Relaxed structures from a DFT study of the N vacancy at the threading edge (a-type) dislocation in AlN (P63mc)

They can include metastable forms and reference structures, such as a clean host or a free molecule. Learned potentials proposed many of the starting structures, and made any amorphous part.

The defect in the perfect supercell (Al336N335, charge +2, net moment 1 μB), relaxed in r2SCAN:
671
Lattice="17.088 -18.8346 0 20.1949 18.8346 0 0 0 9.9566" pbc="T T T"
Al 18.642 -14.325 0.005
Al 4.682 -0.909 0.005
Al 35.708 -0.91 0.004
Al 16.91 -16.938 0.073
Al 1.553 -1.103 0.073
Al 3.286 1.897 0.073
N 17.094 -17.044 1.911
N 15.537 -14.352 1.889
N 21.747 -14.352 1.889
N 18.642 -14.349 1.896
N 10.875 -11.66 1.883
N 13.981 -11.66 1.885
N 17.088 -11.66 1.888
N 20.196 -11.66 1.888
N 23.302 -11.66 1.885
N 9.321 -8.969 1.882
N 12.427 -8.969 1.882
N 15.534 -8.969 1.883
N 18.642 -8.969 1.884
N 21.749 -8.969 1.882
N 24.856 -8.969 1.881
N 7.767 -6.279 1.883
N 10.874 -6.278 1.882
N 13.981 -6.278 1.881
N 17.088 -6.278 1.881
N 20.195 -6.278 1.88
N 23.302 -6.278 1.88
N 26.409 -6.278 1.88
N 29.516 -6.278 1.881
N 6.213 -3.588 1.888
N 9.32 -3.587 1.884
N 12.428 -3.587 1.881
N 15.535 -3.587 1.879
N 18.642 -3.587 1.879
N 21.749 -3.587 1.879
N 24.856 -3.587 1.879
N 27.962 -3.587 1.88
N 31.069 -3.587 1.883
N 1.554 -0.891 1.911
N 4.662 -0.898 1.896
N 7.767 -0.896 1.888
N 10.874 -0.896 1.883
N 13.981 -0.896 1.88
N 17.088 -0.896 1.878
N 20.195 -0.896 1.878
N 23.302 -0.896 1.878
N 26.409 -0.896 1.879
N 29.516 -0.896 1.882
N 32.623 -0.896 1.888
N 35.728 -0.898 1.896
N 3.102 1.791 1.911
N 6.211 1.793 1.889
N 9.32 1.794 1.885
N 12.428 1.794 1.881
N 15.535 1.794 1.879
N 18.642 1.794 1.878
N 21.749 1.794 1.878
N 24.855 1.794 1.879
N 27.962 1.794 1.881
N 31.07 1.794 1.885
N 34.179 1.793 1.889
N 7.766 4.484 1.886
N 10.874 4.484 1.882
N 13.981 4.484 1.88
N 17.088 4.485 1.879
N 20.195 4.485 1.878
N 23.302 4.485 1.879
N 26.409 4.485 1.88
N 29.516 4.484 1.882
N 32.624 4.484 1.887
N 9.321 7.175 1.882
N 12.428 7.175 1.88
N 15.535 7.175 1.879
N 18.642 7.175 1.879
N 21.749 7.176 1.88
N 24.855 7.175 1.88
N 27.963 7.175 1.881
N 10.874 9.866 1.88
N 13.981 9.865 1.88
N 17.088 9.866 1.881
N 20.195 9.866 1.882
N 23.302 9.866 1.882
N 26.409 9.865 1.882
N 15.535 12.556 1.883
N 18.642 12.556 1.884
N 21.749 12.558 1.886
N 24.855 12.556 1.885
N 17.089 15.247 1.888
N 20.196 15.25 1.888
N 23.301 15.25 1.889
Al 13.97 -15.241 2.483
Al 17.086 -15.21 2.499
Al 20.198 -15.21 2.499
Al 12.422 -12.551 2.475
Al 15.53 -12.541 2.48
Al 18.642 -12.534 2.483
Al 21.754 -12.541 2.48
Al 10.873 -9.864 2.472
Al 13.979 -9.858 2.473
Al 17.087 -9.854 2.475
Al 20.197 -9.854 2.474
Al 23.305 -9.857 2.473
Al 26.411 -9.863 2.471
Al 9.324 -7.177 2.472
Al 12.429 -7.173 2.471
Al 15.535 -7.169 2.471
Al 18.642 -7.168 2.471
Al 21.75 -7.169 2.47
Al 24.856 -7.171 2.47
Al 27.961 -7.175 2.47
Al 4.671 -4.497 2.48
Al 7.776 -4.491 2.475
Al 10.88 -4.486 2.472
Al 13.984 -4.482 2.47
Al 17.09 -4.481 2.469
Al 20.196 -4.48 2.469
Al 23.301 -4.482 2.469
Al 26.406 -4.484 2.469
Al 29.51 -4.487 2.471
Al 3.137 -1.815 2.499
Al 6.233 -1.805 2.483
Al 9.332 -1.797 2.475
Al 12.434 -1.794 2.471
Al 15.538 -1.792 2.469
Al 18.643 -1.792 2.468
Al 21.748 -1.792 2.468
Al 24.852 -1.793 2.468
Al 27.956 -1.795 2.47
Al 31.058 -1.798 2.474
Al 34.156 -1.805 2.482
Al 1.554 0.897 2.51
Al 4.694 0.881 2.499
Al 7.784 0.894 2.48
Al 10.883 0.897 2.473
Al 13.986 0.897 2.469
Al 17.09 0.897 2.468
Al 20.195 0.897 2.467
Al 23.3 0.897 2.468
Al 26.404 0.896 2.469
Al 29.507 0.896 2.472
Al 32.606 0.894 2.48
Al 35.696 0.881 2.499
Al 6.226 3.594 2.483
Al 9.329 3.59 2.475
Al 12.433 3.588 2.47
Al 15.537 3.587 2.468
Al 18.642 3.587 2.468
Al 21.748 3.586 2.468
Al 24.853 3.587 2.469
Al 27.957 3.587 2.47
Al 31.061 3.589 2.475
Al 7.774 6.284 2.475
Al 10.878 6.28 2.471
Al 13.983 6.277 2.469
Al 17.088 6.276 2.469
Al 20.194 6.275 2.469
Al 23.301 6.275 2.469
Al 26.407 6.277 2.47
Al 29.512 6.279 2.472
Al 12.428 8.968 2.47
Al 15.533 8.965 2.47
Al 18.64 8.964 2.47
Al 21.748 8.963 2.471
Al 24.856 8.964 2.471
Al 27.962 8.967 2.471
Al 13.977 11.656 2.471
Al 17.083 11.652 2.473
Al 20.193 11.651 2.474
Al 23.303 11.651 2.475
Al 26.413 11.653 2.473
Al 15.525 14.343 2.474
Al 18.631 14.337 2.479
Al 21.748 14.337 2.482
Al 20.164 17.02 2.498
N 13.983 -15.248 4.381
N 17.087 -15.24 4.386
N 20.196 -15.24 4.386
N 12.429 -12.557 4.374
N 15.535 -12.555 4.378
N 18.642 -12.556 4.381
N 21.748 -12.555 4.378
N 10.875 -9.866 4.371
N 13.982 -9.865 4.373
N 17.089 -9.865 4.374
N 20.195 -9.865 4.374
N 23.301 -9.865 4.372
N 26.408 -9.866 4.37
N 9.322 -7.175 4.371
N 12.429 -7.175 4.371
N 15.535 -7.175 4.37
N 18.642 -7.174 4.37
N 21.748 -7.174 4.37
N 24.855 -7.175 4.369
N 27.961 -7.175 4.369
N 4.662 -4.485 4.378
N 7.768 -4.485 4.374
N 10.875 -4.484 4.371
N 13.982 -4.484 4.37
N 17.088 -4.484 4.369
N 20.195 -4.484 4.368
N 23.302 -4.484 4.368
N 26.408 -4.484 4.369
N 29.515 -4.485 4.37
N 3.113 -1.799 4.386
N 6.215 -1.794 4.381
N 9.322 -1.794 4.374
N 12.428 -1.794 4.37
N 15.535 -1.793 4.368
N 18.642 -1.793 4.367
N 21.748 -1.793 4.367
N 24.855 -1.794 4.368
N 27.962 -1.794 4.37
N 31.068 -1.794 4.373
N 34.175 -1.794 4.38
N 1.554 0.897 4.439
N 4.668 0.894 4.386
N 7.768 0.896 4.378
N 10.875 0.896 4.372
N 13.981 0.897 4.369
N 17.088 0.897 4.367
N 20.195 0.897 4.367
N 23.302 0.897 4.367
N 26.409 0.897 4.369
N 29.515 0.896 4.372
N 32.622 0.896 4.378
N 35.722 0.894 4.386
N 6.212 3.587 4.381
N 9.32 3.587 4.374
N 12.427 3.587 4.37
N 15.534 3.588 4.368
N 18.642 3.588 4.367
N 21.749 3.588 4.367
N 24.856 3.588 4.368
N 27.963 3.587 4.37
N 31.07 3.587 4.374
N 7.766 6.278 4.374
N 10.873 6.278 4.371
N 13.98 6.278 4.369
N 17.088 6.279 4.368
N 20.195 6.279 4.368
N 23.302 6.279 4.369
N 26.409 6.278 4.37
N 29.517 6.278 4.371
N 12.427 8.969 4.369
N 15.534 8.969 4.369
N 18.641 8.969 4.37
N 21.749 8.97 4.37
N 24.856 8.969 4.37
N 27.963 8.969 4.371
N 13.98 11.659 4.37
N 17.087 11.659 4.372
N 20.195 11.66 4.374
N 23.302 11.66 4.374
N 26.41 11.659 4.373
N 15.534 14.35 4.373
N 18.64 14.35 4.378
N 21.749 14.352 4.381
N 20.189 17.036 4.386
Al 17.048 -17.018 4.944
Al 1.554 -0.944 4.944
Al 3.147 1.817 4.944
Al 15.519 -14.334 4.973
Al 18.642 -14.331 4.976
Al 21.765 -14.333 4.973
Al 10.869 -11.657 4.962
Al 13.974 -11.65 4.964
Al 17.085 -11.647 4.967
Al 20.199 -11.646 4.967
Al 23.31 -11.65 4.964
Al 9.321 -8.97 4.96
Al 12.426 -8.965 4.961
Al 15.533 -8.962 4.962
Al 18.642 -8.96 4.962
Al 21.751 -8.961 4.961
Al 24.858 -8.964 4.96
Al 7.771 -6.283 4.962
Al 10.877 -6.278 4.96
Al 13.982 -6.275 4.96
Al 17.089 -6.273 4.959
Al 20.196 -6.273 4.959
Al 23.303 -6.274 4.958
Al 26.408 -6.277 4.958
Al 29.513 -6.28 4.959
Al 6.223 -3.596 4.967
Al 9.328 -3.59 4.963
Al 12.432 -3.587 4.96
Al 15.537 -3.585 4.958
Al 18.643 -3.584 4.957
Al 21.748 -3.585 4.957
Al 24.854 -3.586 4.958
Al 27.958 -3.588 4.959
Al 31.062 -3.592 4.962
Al 4.677 -0.906 4.976
Al 7.78 -0.9 4.967
Al 10.882 -0.897 4.961
Al 13.986 -0.896 4.958
Al 17.09 -0.895 4.957
Al 20.195 -0.895 4.957
Al 23.3 -0.896 4.957
Al 26.405 -0.897 4.958
Al 29.508 -0.898 4.961
Al 32.61 -0.901 4.966
Al 35.713 -0.907 4.976
Al 6.237 1.8 4.973
Al 9.334 1.796 4.964
Al 12.434 1.795 4.96
Al 15.538 1.794 4.957
Al 18.643 1.794 4.957
Al 21.748 1.794 4.957
Al 24.852 1.794 4.957
Al 27.956 1.794 4.96
Al 31.057 1.795 4.963
Al 34.153 1.799 4.973
Al 7.779 4.491 4.965
Al 10.881 4.487 4.961
Al 13.985 4.485 4.958
Al 17.09 4.483 4.957
Al 20.195 4.483 4.957
Al 23.3 4.483 4.957
Al 26.405 4.484 4.959
Al 29.509 4.486 4.961
Al 32.612 4.49 4.965
Al 9.326 7.179 4.961
Al 12.43 7.175 4.959
Al 15.535 7.173 4.958
Al 18.641 7.171 4.958
Al 21.748 7.171 4.958
Al 24.854 7.172 4.959
Al 27.96 7.174 4.96
Al 10.875 9.867 4.959
Al 13.98 9.863 4.959
Al 17.086 9.86 4.96
Al 20.194 9.858 4.961
Al 23.302 9.858 4.961
Al 26.41 9.861 4.96
Al 18.637 12.544 4.963
Al 21.748 12.543 4.965
Al 24.859 12.545 4.964
Al 15.53 12.55 4.961
Al 17.079 15.238 4.966
Al 20.188 15.224 4.973
Al 23.308 15.225 4.973
N 17.074 -17.033 6.873
N 15.535 -14.351 6.874
N 18.642 -14.353 6.877
N 21.748 -14.351 6.874
N 10.874 -11.66 6.861
N 13.98 -11.659 6.864
N 17.088 -11.66 6.866
N 20.195 -11.66 6.866
N 23.303 -11.659 6.863
N 9.321 -8.969 6.86
N 12.427 -8.969 6.86
N 15.534 -8.969 6.861
N 18.642 -8.969 6.862
N 21.749 -8.969 6.861
N 24.856 -8.969 6.859
N 7.767 -6.278 6.862
N 10.874 -6.278 6.86
N 13.981 -6.278 6.859
N 17.088 -6.278 6.859
N 20.195 -6.278 6.859
N 23.302 -6.278 6.858
N 26.409 -6.278 6.858
N 29.516 -6.278 6.859
N 6.214 -3.587 6.867
N 9.321 -3.587 6.862
N 12.428 -3.587 6.859
N 15.535 -3.587 6.858
N 18.642 -3.587 6.857
N 21.749 -3.587 6.857
N 24.855 -3.587 6.857
N 27.962 -3.587 6.859
N 31.069 -3.588 6.861
N 1.554 -0.913 6.873
N 4.658 -0.896 6.877
N 7.767 -0.897 6.867
N 10.874 -0.897 6.861
N 13.981 -0.897 6.858
N 17.088 -0.896 6.857
N 20.195 -0.896 6.856
N 23.302 -0.896 6.857
N 26.409 -0.896 6.858
N 29.516 -0.897 6.861
N 32.623 -0.897 6.866
N 35.732 -0.896 6.877
N 3.121 1.802 6.873
N 6.213 1.793 6.874
N 9.322 1.794 6.863
N 12.428 1.794 6.859
N 15.535 1.794 6.857
N 18.642 1.794 6.856
N 21.749 1.794 6.856
N 24.855 1.794 6.857
N 27.962 1.794 6.859
N 31.069 1.794 6.863
N 34.177 1.793 6.874
N 7.767 4.484 6.865
N 10.874 4.484 6.861
N 13.981 4.484 6.858
N 17.088 4.485 6.857
N 20.195 4.485 6.857
N 23.302 4.485 6.857
N 26.409 4.485 6.858
N 29.516 4.484 6.861
N 32.623 4.484 6.866
N 9.321 7.175 6.861
N 12.428 7.175 6.859
N 15.535 7.175 6.858
N 18.642 7.175 6.858
N 21.749 7.175 6.858
N 24.855 7.175 6.859
N 27.962 7.175 6.859
N 10.874 9.866 6.859
N 13.981 9.866 6.859
N 17.088 9.865 6.859
N 20.195 9.866 6.86
N 23.302 9.866 6.861
N 26.409 9.865 6.86
N 15.535 12.556 6.861
N 18.642 12.555 6.863
N 21.749 12.557 6.865
N 24.855 12.555 6.864
N 17.088 15.247 6.866
N 20.195 15.248 6.874
N 23.302 15.248 6.874
Al 1.554 0.897 7.092
Al 10.873 -9.864 7.45
Al 26.411 -9.863 7.449
Al 9.324 -7.177 7.45
Al 12.429 -7.173 7.449
Al 15.535 -7.169 7.449
Al 18.642 -7.168 7.449
Al 21.749 -7.169 7.448
Al 24.856 -7.171 7.448
Al 27.961 -7.175 7.448
Al 10.88 -4.486 7.45
Al 13.984 -4.482 7.448
Al 17.09 -4.481 7.447
Al 20.196 -4.48 7.447
Al 23.301 -4.482 7.447
Al 26.406 -4.484 7.447
Al 29.51 -4.487 7.449
Al 12.434 -1.794 7.449
Al 15.538 -1.792 7.447
Al 18.643 -1.792 7.446
Al 21.748 -1.792 7.446
Al 24.852 -1.793 7.447
Al 27.956 -1.795 7.448
Al 13.986 0.897 7.447
Al 17.09 0.897 7.446
Al 20.195 0.897 7.446
Al 23.3 0.897 7.446
Al 26.404 0.896 7.447
Al 29.506 0.896 7.45
Al 12.433 3.588 7.449
Al 15.537 3.587 7.447
Al 18.642 3.587 7.446
Al 21.748 3.586 7.446
Al 24.853 3.587 7.447
Al 27.957 3.587 7.449
Al 10.878 6.28 7.449
Al 13.983 6.277 7.447
Al 17.088 6.276 7.447
Al 20.194 6.275 7.447
Al 23.301 6.275 7.447
Al 26.407 6.277 7.448
Al 29.512 6.279 7.45
Al 12.428 8.968 7.448
Al 15.533 8.965 7.448
Al 18.64 8.964 7.448
Al 21.748 8.963 7.449
Al 24.856 8.964 7.449
Al 27.963 8.966 7.449
Al 13.977 11.656 7.449
Al 17.083 11.652 7.45
Al 13.97 -15.241 7.456
Al 17.084 -15.224 7.454
Al 20.2 -15.223 7.454
Al 12.422 -12.551 7.452
Al 15.53 -12.541 7.453
Al 18.642 -12.538 7.457
Al 21.754 -12.541 7.453
Al 13.979 -9.858 7.451
Al 17.088 -9.854 7.452
Al 20.197 -9.854 7.452
Al 23.305 -9.857 7.45
Al 4.671 -4.497 7.453
Al 7.776 -4.49 7.452
Al 3.125 -1.81 7.454
Al 6.23 -1.803 7.457
Al 9.331 -1.797 7.452
Al 31.058 -1.798 7.452
Al 34.16 -1.803 7.457
Al 4.683 0.889 7.454
Al 7.784 0.894 7.453
Al 10.884 0.896 7.45
Al 32.606 0.893 7.452
Al 35.707 0.889 7.454
Al 6.226 3.595 7.456
Al 9.33 3.59 7.452
Al 31.061 3.589 7.452
Al 7.774 6.285 7.452
Al 20.192 11.65 7.452
Al 23.304 11.651 7.452
Al 26.413 11.653 7.451
Al 15.525 14.343 7.452
Al 18.631 14.337 7.452
Al 21.748 14.336 7.456
Al 20.177 17.025 7.454
N 10.876 -9.866 9.35
N 23.301 -9.864 9.35
N 26.408 -9.866 9.349
N 9.322 -7.175 9.35
N 12.429 -7.175 9.349
N 15.535 -7.174 9.349
N 18.642 -7.173 9.348
N 21.748 -7.174 9.348
N 24.855 -7.174 9.348
N 27.961 -7.175 9.348
N 10.876 -4.485 9.349
N 13.982 -4.484 9.348
N 17.088 -4.484 9.347
N 20.195 -4.484 9.346
N 23.302 -4.484 9.346
N 26.408 -4.484 9.347
N 29.514 -4.485 9.349
N 12.429 -1.794 9.348
N 15.535 -1.793 9.347
N 18.642 -1.793 9.346
N 21.748 -1.793 9.345
N 24.855 -1.794 9.346
N 27.961 -1.794 9.348
N 10.876 0.896 9.35
N 13.982 0.897 9.347
N 17.088 0.897 9.346
N 20.195 0.898 9.345
N 23.302 0.897 9.346
N 26.408 0.897 9.347
N 29.514 0.896 9.35
N 12.427 3.587 9.348
N 15.534 3.588 9.346
N 18.642 3.588 9.346
N 21.749 3.588 9.346
N 24.856 3.588 9.347
N 27.963 3.587 9.348
N 10.873 6.277 9.349
N 13.98 6.278 9.347
N 17.088 6.279 9.347
N 20.195 6.279 9.347
N 23.302 6.279 9.347
N 26.41 6.278 9.348
N 29.517 6.277 9.35
N 12.427 8.968 9.348
N 15.534 8.969 9.348
N 18.641 8.97 9.348
N 21.749 8.97 9.349
N 24.856 8.97 9.349
N 27.964 8.968 9.349
N 13.98 11.659 9.348
N 17.086 11.659 9.35
N 13.985 -15.249 9.359
N 17.093 -15.245 9.361
N 20.19 -15.245 9.36
N 12.43 -12.557 9.352
N 15.537 -12.55 9.354
N 18.642 -12.558 9.358
N 21.747 -12.55 9.353
N 13.982 -9.864 9.351
N 17.089 -9.864 9.352
N 20.194 -9.864 9.351
N 4.667 -4.486 9.354
N 7.77 -4.485 9.352
N 3.112 -1.791 9.361
N 6.213 -1.793 9.358
N 9.322 -1.795 9.352
N 31.068 -1.795 9.351
N 34.177 -1.793 9.358
N 4.66 0.891 9.361
N 7.772 0.892 9.353
N 32.618 0.892 9.353
N 35.73 0.891 9.36
N 6.21 3.585 9.359
N 9.319 3.586 9.352
N 31.071 3.586 9.352
N 7.765 6.278 9.352
N 20.194 11.661 9.352
N 23.303 11.661 9.352
N 26.411 11.659 9.351
N 15.532 14.35 9.351
N 18.635 14.348 9.353
N 21.749 14.354 9.359
N 20.19 17.044 9.36
Al 10.87 -11.657 9.94
Al 13.973 -11.647 9.943
Al 17.087 -11.644 9.946
Al 20.197 -11.643 9.946
Al 23.311 -11.646 9.942
Al 9.321 -8.97 9.939
Al 12.426 -8.964 9.939
Al 15.534 -8.961 9.94
Al 18.642 -8.959 9.941
Al 21.751 -8.96 9.94
Al 24.859 -8.963 9.938
Al 7.772 -6.284 9.94
Al 10.877 -6.279 9.939
Al 13.982 -6.275 9.938
Al 17.089 -6.273 9.938
Al 20.196 -6.272 9.937
Al 23.303 -6.274 9.937
Al 26.408 -6.277 9.937
Al 29.512 -6.28 9.938
Al 6.226 -3.597 9.946
Al 9.329 -3.591 9.941
Al 12.432 -3.587 9.938
Al 15.537 -3.585 9.936
Al 18.643 -3.584 9.936
Al 21.748 -3.585 9.935
Al 24.854 -3.586 9.936
Al 27.958 -3.588 9.937
Al 31.061 -3.592 9.94
Al 7.782 -0.903 9.946
Al 10.883 -0.898 9.94
Al 13.986 -0.896 9.937
Al 17.09 -0.895 9.935
Al 20.195 -0.895 9.935
Al 23.3 -0.896 9.935
Al 26.404 -0.897 9.936
Al 29.507 -0.899 9.939
Al 32.608 -0.903 9.945
Al 9.337 1.796 9.942
Al 12.435 1.795 9.938
Al 15.538 1.794 9.936
Al 18.643 1.794 9.935
Al 21.747 1.794 9.935
Al 24.852 1.794 9.936
Al 27.955 1.794 9.938
Al 31.053 1.795 9.942
Al 7.781 4.492 9.944
Al 10.881 4.487 9.939
Al 13.985 4.484 9.937
Al 17.089 4.483 9.935
Al 20.195 4.483 9.935
Al 23.3 4.483 9.936
Al 26.405 4.484 9.937
Al 29.509 4.486 9.939
Al 32.609 4.492 9.944
Al 9.326 7.179 9.939
Al 12.43 7.175 9.937
Al 15.535 7.173 9.936
Al 18.641 7.171 9.936
Al 21.748 7.171 9.937
Al 24.854 7.172 9.937
Al 27.96 7.174 9.938
Al 10.875 9.867 9.937
Al 13.98 9.863 9.937
Al 17.086 9.859 9.938
Al 20.194 9.858 9.939
Al 23.302 9.858 9.939
Al 26.41 9.86 9.939
Al 18.635 12.542 9.942
Al 21.748 12.54 9.944
Al 24.861 12.542 9.943
Al 15.529 12.55 9.94
Al 17.075 15.237 9.945
Al 15.507 -14.317 9.95
Al 21.777 -14.316 9.95
Al 6.258 1.801 9.95
Al 34.133 1.801 9.95
Al 20.18 15.205 9.95
Al 23.317 15.206 9.95
